Relaxed surfaces of Cd2TlBO5 (Pbam)

Miller indices refer to the conventional cell with roughly a = 10.3 Å, b = 13.2 Å, c = 3.4 Å. A slab's termination, or an adsorbate's site, needn't be the most stable one. Unless it was free, the lattice is the bulk crystal's, which may come from another functional.

A (201) slab (16 B, 32 Cd, 80 O and 16 Tl atoms), relaxed in r2SCAN:
144
Lattice="12.2645 0 0 0 13.2643 0 0 0 25.7407" pbc="T T F"
O 3.177 8.464 7.873
O 9.142 11.508 7.867
O 2.987 1.17 8.037
O 6.389 1.769 8.148
O 0.481 4.4 8.083
O 9.329 5.44 8.141
Cd 11.525 6.062 8.143
O 0.135 10.365 8.149
O 6.46 9.643 8.233
O 6.492 7.27 8.296
O 0.348 12.702 8.352
Tl 1.085 1.718 8.509
Tl 7.219 5.121 8.546
B 0.892 11.474 8.547
Cd 4.255 6.774 8.638
B 7.111 8.486 8.566
Cd 10.212 9.806 8.623
Cd 4.315 10.124 8.62
Tl 7.214 11.848 8.625
Cd 10.432 13.044 8.628
Cd 4.485 2.634 8.65
Tl 1.253 8.565 8.658
B 7.522 1.821 8.844
B 1.617 4.719 8.842
Cd 10.191 3.569 8.859
O 11.312 1.821 8.987
O 5.158 4.766 8.968
O 1.945 6.04 9.114
O 11.339 7.908 9.073
O 8.263 0.687 9.2
O 8.353 8.538 9.212
O 2.126 11.241 9.161
O 5.156 12.065 9.211
O 8.073 3.066 9.27
O 2.351 3.66 9.306
Cd 3.219 13.163 9.83
Cd 9.252 6.697 10.098
O 10.609 4.873 10.74
O 1.313 1.137 10.869
O 4.468 1.793 10.854
O 7.417 5.534 10.903
O 4.581 7.231 10.92
O 1.323 8.524 10.88
O 4.533 9.606 10.936
O 10.687 10.289 10.909
O 7.494 11.452 10.865
O 10.734 12.656 10.947
Tl 5.293 5.021 11.316
B 5.169 8.433 11.324
B 11.324 11.462 11.336
Tl 11.513 1.589 11.356
Cd 2.293 6.627 11.402
Cd 2.324 10.328 11.429
Cd 8.481 0.024 11.451
Cd 2.491 2.878 11.497
Tl 11.535 8.25 11.513
Cd 8.367 9.63 11.457
Tl 5.431 11.74 11.483
B 5.615 1.8 11.615
Cd 8.444 3.71 11.563
B 11.737 4.87 11.555
O 6.246 0.643 12.039
O 9.487 1.905 12.005
O 6.199 3.022 11.998
O 0.064 3.684 11.956
O 0.044 6.071 11.967
O 9.397 7.781 12.048
O 3.292 12.194 11.976
O 3.294 4.788 12.057
O 6.329 8.481 12.07
O 0.207 11.406 12.096
Cd 1.46 0.006 12.823
Cd 7.443 6.638 12.918
O 8.696 4.773 13.644
O 11.771 1.149 13.692
O 2.575 1.849 13.67
O 2.657 7.275 13.702
O 11.681 8.537 13.736
O 2.705 9.654 13.743
O 5.609 11.42 13.683
O 5.611 5.562 13.765
O 8.839 10.316 13.784
O 8.86 12.703 13.773
B 3.289 8.432 14.126
Tl 9.633 1.618 14.228
Cd 6.413 9.51 14.243
Cd 0.459 10.342 14.177
B 9.431 11.502 14.186
Cd 0.537 2.998 14.284
Cd 6.579 3.696 14.312
Tl 3.473 5.108 14.257
Cd 0.422 6.656 14.289
Cd 6.611 13.259 14.339
B 3.734 1.801 14.417
B 9.844 4.83 14.405
Tl 9.655 8.222 14.384
Tl 3.61 11.653 14.424
O 4.323 0.599 14.82
O 4.37 2.974 14.804
O 10.481 3.657 14.831
O 10.434 6.024 14.794
O 1.487 12.166 14.838
O 7.58 1.892 14.861
O 1.409 4.82 14.875
O 7.591 7.769 14.871
O 4.435 8.425 14.887
O 10.559 11.505 15
Cd 11.916 0.065 15.642
Cd 5.685 6.531 15.91
O 6.553 10.292 16.435
O 0.551 1.906 16.529
O 3.748 5.433 16.53
O 0.64 7.319 16.541
O 0.83 9.698 16.471
O 6.777 4.609 16.58
O 6.959 12.672 16.627
O 9.829 1.276 16.668
O 9.856 8.453 16.753
O 3.746 11.398 16.772
B 1.382 8.453 16.896
Cd 10.977 10.201 16.881
B 7.287 11.351 16.899
Cd 4.649 0.142 17.103
Tl 7.651 1.933 17.083
Cd 10.956 3.174 17.118
Cd 4.588 3.492 17.121
Tl 1.689 5.216 17.116
Cd 10.737 6.412 17.113
Cd 4.418 9.266 17.091
B 1.793 1.854 17.175
B 8.012 4.842 17.193
Tl 7.819 8.35 17.231
Tl 1.685 11.753 17.195
O 2.411 0.638 17.445
O 8.555 6.07 17.389
O 2.443 3.011 17.508
O 8.769 3.733 17.592
O 2.515 8.402 17.592
O 11.839 12.072 17.599
Cd 9.643 12.694 17.598
O 5.917 7.802 17.704
O 8.422 11.032 17.658
O 5.726 1.832 17.868
O 12.026 4.876 17.874

A (201) slab (16 B, 32 Cd, 80 O and 16 Tl atoms), relaxed in r2SCAN with the first 60 atoms held:
144
Lattice="12.2645 0 0 0 13.2643 0 0 0 24.9539" pbc="T T F"
B 3.295 8.45 10.527
B 9.428 11.447 10.527
Tl 9.579 1.589 10.629
Tl 3.447 5.044 10.629
Cd 6.509 9.563 10.626
Cd 0.377 10.333 10.626
Cd 6.569 0 10.666
Cd 0.496 2.931 10.706
Cd 6.628 3.701 10.706
Cd 0.436 6.632 10.666
Tl 9.69 8.221 10.703
Tl 3.558 11.676 10.703
B 3.709 1.818 10.805
B 9.842 4.814 10.805
O 4.294 0.618 11.196
O 4.332 3.001 11.221
O 10.464 3.632 11.221
O 10.426 6.015 11.196
O 7.502 1.856 11.291
O 1.37 4.776 11.291
O 7.504 7.731 11.293
O 4.444 8.5 11.297
O 10.577 11.397 11.297
O 1.372 12.166 11.293
Cd 11.751 0 12.084
Cd 5.619 6.632 12.084
O 9.867 1.099 12.875
O 0.662 1.867 12.87
O 6.794 4.765 12.87
O 3.734 5.534 12.875
O 9.869 8.489 12.876
O 0.775 9.633 12.946
O 6.907 10.264 12.946
O 3.737 11.408 12.876
O 0.812 7.25 12.971
O 6.944 12.647 12.971
B 1.397 8.45 13.363
B 7.529 11.447 13.363
Cd 4.67 0 13.501
Tl 7.681 1.589 13.464
Cd 10.862 2.931 13.541
Cd 4.729 3.701 13.541
Tl 1.548 5.044 13.464
Cd 10.802 6.632 13.501
Tl 7.791 8.221 13.538
Cd 4.611 9.563 13.461
Cd 10.743 10.333 13.461
Tl 1.659 11.676 13.538
B 1.811 1.818 13.64
B 7.943 4.814 13.64
O 2.395 0.618 14.031
O 8.528 6.015 14.031
O 5.603 1.856 14.126
O 2.433 3.001 14.056
O 8.565 3.632 14.056
O 11.735 4.776 14.126
O 5.606 7.731 14.128
O 2.546 8.5 14.132
O 8.678 11.397 14.132
O 11.738 12.166 14.128
O 1.168 8.417 7.174
O 7.3 11.48 7.174
O 1.064 1.21 7.292
O 7.196 5.422 7.292
O 4.66 2.296 7.44
O 10.792 4.336 7.44
O 4.478 9.644 7.477
O 10.61 10.252 7.477
O 4.566 7.277 7.616
O 10.698 12.619 7.616
Tl 11.413 1.75 7.762
Tl 5.281 4.882 7.762
B 5.159 8.488 7.828
B 11.291 11.408 7.828
Cd 2.548 2.682 7.897
Cd 8.68 3.951 7.897
Cd 2.388 6.797 7.872
Tl 11.458 8.162 7.869
Cd 8.41 9.768 7.851
Cd 2.278 10.129 7.851
Tl 5.326 11.734 7.869
Cd 8.521 13.099 7.872
B 5.784 1.934 8.115
B 11.916 4.698 8.115
O 9.385 1.859 8.283
O 3.253 4.774 8.283
O 6.201 0.628 8.377
O 0.069 6.004 8.377
O 6.415 8.592 8.45
O 0.283 11.305 8.45
O 9.376 7.842 8.478
O 3.244 12.054 8.478
O 6.602 2.958 8.58
O 0.469 3.674 8.58
Cd 7.46 6.682 9.096
Cd 1.327 13.214 9.096
O 11.676 1.112 10.144
O 2.549 1.84 10.07
O 8.681 4.792 10.07
O 5.544 5.52 10.144
O 11.758 8.481 10.117
O 5.626 11.415 10.117
O 2.699 7.239 10.181
O 2.645 9.616 10.159
O 8.777 10.281 10.159
O 8.831 12.657 10.181
Cd 9.893 0.038 14.852
Cd 3.761 6.594 14.852
O 10.861 1.888 15.804
O 4.729 4.744 15.804
O 11.083 9.655 15.818
O 4.951 10.241 15.818
O 7.884 1.235 15.931
O 1.752 5.398 15.931
O 11.187 7.26 15.939
O 7.963 8.408 15.892
O 1.83 11.488 15.892
O 5.055 12.636 15.939
Cd 2.746 9.61 16.133
Cd 8.878 10.286 16.133
Cd 2.681 0.195 16.304
Tl 5.707 1.737 16.327
Cd 8.861 3.165 16.334
Cd 2.729 3.468 16.334
Tl 11.839 4.895 16.327
Cd 8.813 6.437 16.304
B 11.717 8.489 16.26
B 5.584 11.407 16.26
B 12.093 1.783 16.441
B 5.96 4.849 16.441
Tl 5.865 8.173 16.387
Tl 11.997 11.723 16.387
O 0.44 0.581 16.743
O 6.572 6.051 16.743
O 0.538 2.926 16.775
O 6.67 3.706 16.775
O 3.76 7.816 16.868
O 9.892 12.08 16.868
O 0.604 8.682 17.013
O 6.736 11.215 17.013
O 3.781 1.807 17.165
O 9.913 4.825 17.165
Cd 1.814 6.994 17.319
Cd 7.947 12.903 17.319

A (001) slab (12 B, 24 Cd, 60 O and 12 Tl atoms), relaxed in r2SCAN:
108
Lattice="10.1905 0 0 0 13.2643 0 0 0 24.6366" pbc="T T F"
O 1.026 1.825 7.159
O 9.165 11.44 7.159
Cd 0 0 7.353
O 8.945 5.334 7.437
O 1.245 7.931 7.437
Cd 10.086 3.557 7.499
Cd 0.104 9.707 7.499
O 6.396 1.672 8.847
Cd 0 6.632 8.843
O 3.795 11.592 8.847
O 8.504 0.465 8.867
Tl 2.363 1.746 8.893
B 7.768 1.659 8.922
O 3.469 3.619 8.918
O 1.327 4.722 8.927
Tl 7.551 5.098 8.92
Tl 2.64 8.166 8.92
O 8.864 8.543 8.927
O 6.721 9.645 8.918
Tl 7.828 11.519 8.893
B 2.423 11.605 8.922
O 1.686 12.8 8.867
Cd 5.095 0 9.029
O 8.481 2.837 9.031
B 2.716 4.801 8.97
B 7.475 8.463 8.97
O 1.709 10.428 9.031
O 3.403 5.974 9.085
O 6.787 7.291 9.085
Cd 5.125 2.937 10.426
Cd 5.066 10.327 10.426
O 3.891 1.133 10.543
O 6.223 4.752 10.494
Cd 5.095 6.632 10.497
O 3.968 8.513 10.494
O 6.299 12.131 10.543
Cd 0 0 10.686
O 1.055 1.883 10.677
O 9.053 5.537 10.719
O 1.137 7.728 10.719
O 9.135 11.382 10.677
Cd 0.031 3.726 10.777
Cd 10.159 9.538 10.777
O 6.51 1.848 12.219
O 3.528 3.644 12.227
O 6.662 9.621 12.227
O 3.68 11.416 12.219
Cd 5.095 0 12.264
O 8.608 0.605 12.318
Tl 2.462 1.597 12.326
B 7.89 1.801 12.314
B 2.795 4.831 12.323
Tl 7.557 5.036 12.311
O 3.513 6.027 12.319
O 6.678 7.238 12.319
Tl 2.633 8.229 12.311
B 7.396 8.434 12.323
B 2.3 11.463 12.314
Tl 7.729 11.668 12.326
O 1.582 12.659 12.318
O 8.623 2.988 12.41
O 1.415 4.784 12.418
Cd 0 6.632 12.373
O 8.776 8.48 12.418
O 1.567 10.276 12.41
O 3.958 1.096 13.918
Cd 5.126 2.906 13.859
Cd 5.064 10.359 13.859
O 6.233 12.169 13.918
O 6.15 4.75 13.96
Cd 5.095 6.632 13.951
O 4.04 8.515 13.96
Cd 0 0 14.139
O 1.128 1.881 14.143
O 8.986 5.499 14.093
O 1.204 7.765 14.093
O 9.063 11.384 14.143
Cd 0.029 3.695 14.211
Cd 10.161 9.569 14.211
O 8.498 0.658 15.552
O 3.386 3.796 15.606
Cd 0 6.632 15.608
O 6.805 9.469 15.606
O 1.692 12.606 15.552
Tl 2.455 1.534 15.717
B 7.811 1.831 15.666
O 6.422 1.91 15.71
O 8.565 3.013 15.719
Tl 7.458 4.886 15.744
B 2.672 4.973 15.715
B 7.518 8.291 15.715
Tl 2.733 8.378 15.744
O 1.626 10.251 15.719
B 2.379 11.434 15.666
O 3.768 11.354 15.71
Tl 7.735 11.73 15.717
Cd 5.095 0 15.793
O 1.3 4.96 15.79
O 3.409 6.167 15.77
O 6.782 7.097 15.77
O 8.89 8.304 15.79
Cd 4.991 3.075 17.138
Cd 5.2 10.189 17.138
O 3.85 1.298 17.199
O 6.34 11.966 17.199
Cd 5.095 6.632 17.284
O 6.121 4.807 17.478
O 4.069 8.457 17.478

A (111) slab (16 B, 32 Cd, 80 O and 16 Tl atoms), relaxed in r2SCAN:
144
Lattice="10.7466 0 0 1.0834 13.6533 0 0 0 27.7515" pbc="T T F"
O 0.779 9.701 7.114
Tl 1.775 7.953 7.591
O 2.429 0.028 7.796
B 1.516 10.707 7.828
O 11.568 11.869 7.966
O 10.693 6.862 8.199
O 8.386 10.506 8.245
O 2.744 10.376 8.324
O 6.378 6.091 8.435
Cd 9.586 8.757 8.358
Cd 3.446 1.71 8.548
Tl 0.562 0.204 8.718
O 4.633 3.313 8.925
B 6.674 7.344 8.86
O 5.775 8.391 8.902
Cd 4.408 5.419 9.022
O 2.907 7.003 9.004
O 10.217 3.661 9.208
Cd 8.575 5.325 9.204
Cd 9.611 11.992 9.164
Cd 4.095 12.067 9.186
O 7.989 7.528 9.308
O 1.35 2.178 9.568
B 0.77 3.454 9.6
Tl 6.773 10.288 9.582
O 9.479 0.222 9.788
O 4.494 0.076 10.015
Cd 3.754 8.801 9.986
O 1.606 4.454 10.075
Cd 8.812 2.204 10.22
Tl 0.677 6.44 10.247
O 7.578 12.392 10.338
O 7.445 3.826 10.356
O 10.697 8.726 10.441
B 6.895 13.604 10.426
O 4.842 10.603 10.658
O 2.57 12.914 10.735
O 6.516 1.029 10.945
Tl 5.507 3.062 10.912
B 11.376 9.815 10.976
O 10.675 11.019 11.061
O 4.741 5.444 11.325
O 9.546 5.876 11.384
O 1.944 9.671 11.384
Cd 2.69 0.905 11.531
Cd 8.612 7.832 11.551
O 7.488 9.641 11.597
B 5.366 6.559 11.863
O 4.618 7.755 11.894
Tl 11.439 13.121 11.863
O 3.736 2.64 12.139
Cd 2.698 4.564 12.185
O 1.531 6.419 12.301
O 6.651 6.561 12.346
Cd 3.189 11.346 12.31
Cd 8.541 11.379 12.304
O 9.429 2.588 12.396
Cd 7.887 4.588 12.376
O 0.681 1.301 12.762
B 10.737 2.523 12.817
Tl 5.671 9.599 12.76
O 9.637 13.09 13.022
Cd 7.507 1.29 13.144
Cd 2.559 8.121 13.099
O 4.503 13.017 13.185
O 6.383 3.134 13.292
O 0.692 3.619 13.303
Tl 10.53 5.77 13.496
O 6.5 11.677 13.535
B 5.824 12.892 13.588
O 9.566 7.937 13.687
O 1.572 12.121 13.848
O 3.757 9.818 13.904
O 5.427 0.349 14.065
B 10.252 9.047 14.164
O 9.576 10.262 14.217
Tl 4.463 2.515 14.256
O 3.554 4.666 14.449
O 8.609 5.152 14.46
Cd 7.486 6.996 14.608
O 0.826 8.921 14.567
Cd 1.687 0.165 14.652
O 6.439 8.849 14.73
B 4.256 5.763 14.934
O 3.565 6.985 14.99
Tl 10.405 12.34 14.991
O 8.342 1.725 15.406
Cd 7.106 3.698 15.375
O 5.563 5.698 15.356
Cd 2.14 10.593 15.441
Cd 7.535 10.56 15.447
O 2.715 1.866 15.45
Cd 1.549 3.721 15.567
O 0.51 5.646 15.613
O 10.375 0.53 15.858
B 9.627 1.727 15.889
Tl 4.637 8.818 15.889
Cd 6.381 0.454 16.2
Cd 1.556 7.38 16.221
O 8.588 12.298 16.154
O 5.447 2.41 16.367
O 10.252 2.842 16.427
O 3.385 12.268 16.367
O 5.401 10.92 16.69
Tl 9.486 5.224 16.84
O 8.476 7.257 16.806
B 4.7 12.124 16.775
O 2.759 9.024 17.016
O 11.234 11.336 17.093
B 9.181 8.335 17.325
O 5.379 13.213 17.31
O 7.547 4.46 17.395
O 8.498 9.547 17.414
Tl 3.569 1.845 17.504
Cd 6.181 6.082 17.532
O 2.64 3.832 17.677
O 10.499 8.21 17.737
Cd 1.576 13.138 17.765
O 5.514 8.063 17.963
B 3.476 4.832 18.151
O 2.896 6.108 18.184
Tl 9.303 11.651 18.17
O 7.004 0.758 18.443
Cd 6.418 2.96 18.547
O 4.775 4.624 18.544
Cd 1.234 9.872 18.565
Cd 6.465 9.946 18.588
O 1.339 1.283 18.748
Cd 10.585 2.867 18.73
O 10.36 4.973 18.826
O 10.301 13.548 18.849
B 8.319 0.942 18.891
Tl 3.684 8.082 19.034
Cd 0.8 6.576 19.204
O 8.615 2.195 19.317
O 2.586 11.563 19.428
Cd 6.49 13.182 19.393
O 7.69 11.433 19.507
O 4.299 1.424 19.553
O 4.509 10.07 19.785
B 3.814 11.232 19.923
O 1.817 8.257 19.956
Tl 2.471 0.333 20.16
O 4.551 12.237 20.637

A (011) slab (16 B, 32 Cd, 80 O and 16 Tl atoms), relaxed in r2SCAN:
144
Lattice="10.1905 0 0 0 13.6962 0 0 0 28.7234" pbc="T T F"
Tl 2.628 1.011 7.149
O 0.839 7.467 7.617
Cd 0.054 9.401 7.982
O 9.061 11.149 8.127
O 3.174 3.065 8.305
B 2.668 4.349 8.302
O 1.307 4.509 8.281
O 3.534 5.416 8.367
Cd 9.628 6.103 8.791
O 7.248 6.664 8.835
Cd 10.067 12.87 8.798
O 0.999 0.927 8.938
Tl 2.448 7.291 8.93
O 3.972 0.243 9.086
B 7.52 7.95 9.158
O 6.576 8.953 9.294
O 8.86 8.28 9.356
Cd 4.895 2.156 9.454
Cd 0.354 2.884 9.489
O 1.661 9.551 9.617
O 6.16 3.749 9.665
Cd 5.426 5.755 9.689
Tl 7.786 10.745 9.833
B 2.32 10.751 9.878
O 3.682 10.791 9.885
O 9.199 4.442 10.11
O 1.529 11.876 10.124
Cd 5.072 12.483 10.304
O 4.005 7.33 10.412
O 8.485 12.981 10.413
Tl 2.408 0.302 10.639
O 6.453 0.571 10.623
B 7.834 0.49 10.668
O 1.118 6.633 10.711
Cd 4.957 9.203 10.946
O 8.606 1.598 10.953
Cd 0.081 8.486 11.203
O 3.51 2.208 11.343
Tl 7.542 3.624 11.293
O 6.243 10.986 11.44
O 1.421 3.345 11.501
O 9.104 10.234 11.55
B 2.799 3.391 11.557
O 3.516 4.536 11.787
O 6.709 5.817 11.933
Cd 10.17 5.164 12.002
Cd 10.169 12.032 12.025
Tl 2.731 6.645 12.193
B 7.395 6.964 12.295
O 3.955 13.074 12.251
O 1.117 0.123 12.38
O 8.769 7.012 12.441
O 6.63 8.123 12.518
Cd 5.141 1.165 12.692
Cd 0.018 1.907 12.761
O 1.648 8.62 12.917
O 6.269 2.94 12.997
O 3.735 9.788 12.994
B 2.359 9.805 13.12
Tl 7.723 10.031 13.187
O 9.055 3.675 13.259
Cd 5.185 4.78 13.388
O 1.63 10.946 13.435
Cd 5.113 11.588 13.498
O 8.599 12.157 13.748
O 1.145 5.758 13.904
O 4.012 6.538 13.92
Tl 2.489 13.096 13.989
B 7.895 13.331 13.981
O 6.516 13.387 13.979
O 8.647 0.785 14.223
Cd 5.06 8.333 14.349
Cd 10.155 7.536 14.374
O 3.551 1.387 14.5
O 1.421 2.482 14.744
B 2.8 2.538 14.743
Tl 7.585 2.773 14.734
O 9.108 9.33 14.803
O 6.24 10.11 14.819
O 3.504 3.712 14.976
Cd 0.017 4.281 15.226
O 6.726 4.922 15.288
Cd 0.09 11.088 15.335
Tl 2.628 5.838 15.536
O 3.959 12.193 15.464
B 7.454 6.064 15.603
O 8.831 6.081 15.729
O 1.174 12.929 15.727
O 6.743 7.249 15.807
Cd 5.113 0.266 15.962
Cd 0.046 1.008 16.031
O 1.535 7.746 16.205
O 6.212 2.049 16.344
O 3.674 8.857 16.283
B 2.3 8.904 16.428
O 9.05 2.795 16.472
Tl 7.826 9.224 16.53
Cd 5.074 3.837 16.699
Cd 5.075 10.705 16.721
O 1.614 10.051 16.79
O 8.611 11.333 16.937
O 4.008 5.635 17.173
O 6.516 12.524 17.222
B 7.894 12.478 17.167
O 1.147 4.883 17.283
Tl 2.447 12.244 17.43
O 8.605 13.661 17.381
Cd 5.177 7.382 17.52
O 3.511 0.574 17.771
Cd 10.052 6.666 17.778
O 6.214 9.236 18.012
O 1.357 1.601 18.101
B 2.739 1.682 18.055
Tl 7.503 1.87 18.085
O 3.39 2.888 18.311
O 9.1 8.538 18.312
Cd 10.168 3.386 18.419
O 6.624 3.993 18.6
O 4.104 11.427 18.613
B 7.415 5.118 18.845
O 8.777 5.078 18.839
Tl 2.69 5.124 18.89
Cd 0.33 10.114 19.035
O 6.757 6.317 19.107
O 1.064 12.12 19.058
Cd 5.449 12.985 19.234
Cd 9.99 0.016 19.269
O 1.48 6.916 19.429
O 3.765 7.589 19.367
O 9.067 1.93 19.637
B 2.424 7.918 19.565
O 6.094 1.245 19.785
Tl 7.543 8.577 19.794
Cd 4.972 2.999 19.926
O 2.153 9.204 19.889
Cd 4.532 9.766 19.932
O 8.63 10.453 20.357
O 6.402 11.36 20.443
B 7.763 11.52 20.421
O 8.269 12.804 20.418
O 3.966 4.72 20.597
Cd 5.149 6.468 20.741
O 5.934 8.401 21.106
Tl 7.723 1.162 21.574
